Relaxed surfaces of LiTi2Ir3 (P-3m1)

Miller indices refer to the conventional cell with roughly a = 4.3 Å, c = 5.3 Å. A slab's termination, or an adsorbate's site, needn't be the most stable one. Unless it was free, the lattice is the bulk crystal's, which may come from another functional.

A (11-20) slab (12 Ir, 4 Li and 8 Ti atoms), relaxed in r2SCAN:
24
Lattice="5.2765 0 0 0 7.4063 0 0 0 21.114" pbc="T T F"
Li 0 3.703 6.854
Ti 3.605 1.235 7.342
Ti 1.671 6.172 7.342
Ir 0.974 1.211 7.444
Ir 4.303 6.195 7.444
Ir 2.638 3.703 7.45
Li 0 0 9.493
Ir 2.638 0 9.49
Ti 1.668 2.482 9.452
Ir 4.376 2.459 9.475
Ir 0.9 4.947 9.475
Ti 3.608 4.924 9.452
Ir 0.9 1.244 11.639
Li 0 3.703 11.621
Ir 2.638 3.703 11.624
Ir 4.376 6.162 11.639
Ti 3.608 1.221 11.662
Ti 1.668 6.185 11.662
Ir 2.638 0 13.664
Ir 4.303 2.492 13.67
Ir 0.974 4.914 13.67
Ti 1.671 2.468 13.772
Ti 3.605 4.938 13.772
Li 0 0 14.26

A (11-20) slab with H added as an adsorbate (1 H, 12 Ir, 4 Li and 8 Ti atoms), relaxed in r2SCAN with the first 12 atoms held:
25
Lattice="5.2765 0 0 0 7.4063 0 0 0 21.114" pbc="T T F"
Li 0 3.703 5.604
Ti 3.605 1.235 6.092
Ti 1.671 6.172 6.092
Ir 0.974 1.211 6.194
Ir 2.638 3.703 6.2
Ir 4.303 6.195 6.194
Li 0 0 8.243
Ir 2.638 0 8.24
Ti 1.668 2.482 8.202
Ir 4.376 2.459 8.225
Ir 0.9 4.947 8.225
Ti 3.608 4.924 8.202
Ir 0.91 1.234 10.387
Ti 3.621 1.211 10.401
Li 0.012 3.685 10.369
Ir 2.656 3.71 10.389
Ir 4.39 6.141 10.396
Ti 1.682 6.187 10.399
Ir 2.666 0.009 12.389
Ir 4.293 2.458 12.417
Ir 0.988 4.849 12.426
Ti 1.672 2.441 12.534
Ti 3.576 4.919 12.548
Li 0.029 7.344 12.957
H 0.078 5.439 13.695

A (11-20) slab with H added as an adsorbate (1 H, 12 Ir, 4 Li and 8 Ti atoms), relaxed in r2SCAN with the first 12 atoms held:
25
Lattice="5.2765 0 0 0 7.4063 0 0 0 21.114" pbc="T T F"
Li 0 3.703 5.604
Ti 3.605 1.235 6.092
Ti 1.671 6.172 6.092
Ir 0.974 1.211 6.194
Ir 2.638 3.703 6.2
Ir 4.303 6.195 6.194
Li 0 0 8.243
Ir 2.638 0 8.24
Ti 1.668 2.482 8.202
Ir 4.376 2.459 8.225
Ir 0.9 4.947 8.225
Ti 3.608 4.924 8.202
Ir 0.909 1.248 10.398
Ti 3.619 1.198 10.406
Li 0.034 3.701 10.356
Ir 2.667 3.674 10.382
Ir 4.401 6.15 10.385
Ti 1.678 6.175 10.402
Ir 4.499 2.458 12.419
Ir 1.053 4.887 12.413
Ir 2.673 7.308 12.393
Ti 1.758 2.423 12.544
Ti 3.676 4.912 12.51
Li 0.026 7.387 13.01
H 3.553 3.012 13.697

A (11-20) slab with H added as an adsorbate (1 H, 12 Ir, 4 Li and 8 Ti atoms), relaxed in r2SCAN with the first 12 atoms held:
25
Lattice="5.2765 0 0 0 7.4063 0 0 0 21.114" pbc="T T F"
Li 0 3.703 5.604
Ti 3.605 1.235 6.092
Ti 1.671 6.172 6.092
Ir 0.974 1.211 6.194
Ir 2.638 3.703 6.2
Ir 4.303 6.195 6.194
Li 0 0 8.243
Ir 2.638 0 8.24
Ti 1.668 2.482 8.202
Ir 4.376 2.459 8.225
Ir 0.9 4.947 8.225
Ti 3.608 4.924 8.202
Ir 0.961 1.226 10.395
Ti 3.653 1.255 10.408
Li 0 3.703 10.36
Ir 2.638 3.703 10.376
Ti 1.623 6.152 10.408
Ir 4.315 6.181 10.395
Ir 4.345 2.535 12.405
Ir 0.931 4.871 12.405
Ir 2.638 0 12.494
Ti 1.731 2.426 12.54
Ti 3.546 4.98 12.54
Li 0 0 13.12
H 2.638 0 14.11

A (11-20) slab (12 Ir, 4 Li and 8 Ti atoms), relaxed in HSE06+D4 with the first 12 atoms held:
24
Lattice="5.2765 0 0 0 7.4063 0 0 0 21.114" pbc="T T F"
Li 0 3.703 5.604
Ti 3.605 1.235 6.092
Ti 1.671 6.172 6.092
Ir 0.974 1.211 6.194
Ir 2.638 3.703 6.2
Ir 4.303 6.195 6.194
Li 0 0 8.243
Ir 2.638 0 8.24
Ti 1.668 2.482 8.202
Ir 4.376 2.459 8.225
Ir 0.9 4.947 8.225
Ti 3.608 4.924 8.202
Ir 0.893 1.241 10.338
Li 0 3.703 10.31
Ir 2.638 3.703 10.314
Ir 4.383 6.166 10.338
Ti 3.606 1.217 10.359
Ti 1.671 6.189 10.359
Ir 2.638 0 12.325
Ir 4.301 2.525 12.319
Ir 0.975 4.882 12.319
Ti 1.692 2.463 12.444
Ti 3.584 4.943 12.444
Li 0 0 12.809

A (11-20) slab with H added as an adsorbate (1 H, 12 Ir, 4 Li and 8 Ti atoms), relaxed in HSE06+D4 with the first 12 atoms held:
25
Lattice="5.2765 0 0 0 7.4063 0 0 0 21.114" pbc="T T F"
Li 0 3.703 5.604
Ti 3.605 1.235 6.092
Ti 1.671 6.172 6.092
Ir 0.974 1.211 6.194
Ir 2.638 3.703 6.2
Ir 4.303 6.195 6.194
Li 0 0 8.243
Ir 2.638 0 8.24
Ti 1.668 2.482 8.202
Ir 4.376 2.459 8.225
Ir 0.9 4.947 8.225
Ti 3.608 4.924 8.202
Ir 0.885 1.239 10.338
Li 0.003 3.692 10.308
Ir 2.644 3.72 10.328
Ti 1.677 6.196 10.34
Ir 4.389 6.15 10.341
Ti 3.601 1.217 10.352
Ir 2.631 0.016 12.299
Ir 4.289 2.499 12.312
Ir 0.962 4.857 12.329
Ti 1.669 2.459 12.46
Ti 3.555 4.93 12.474
Li 5.27 7.363 12.77
H 0.037 5.472 13.577
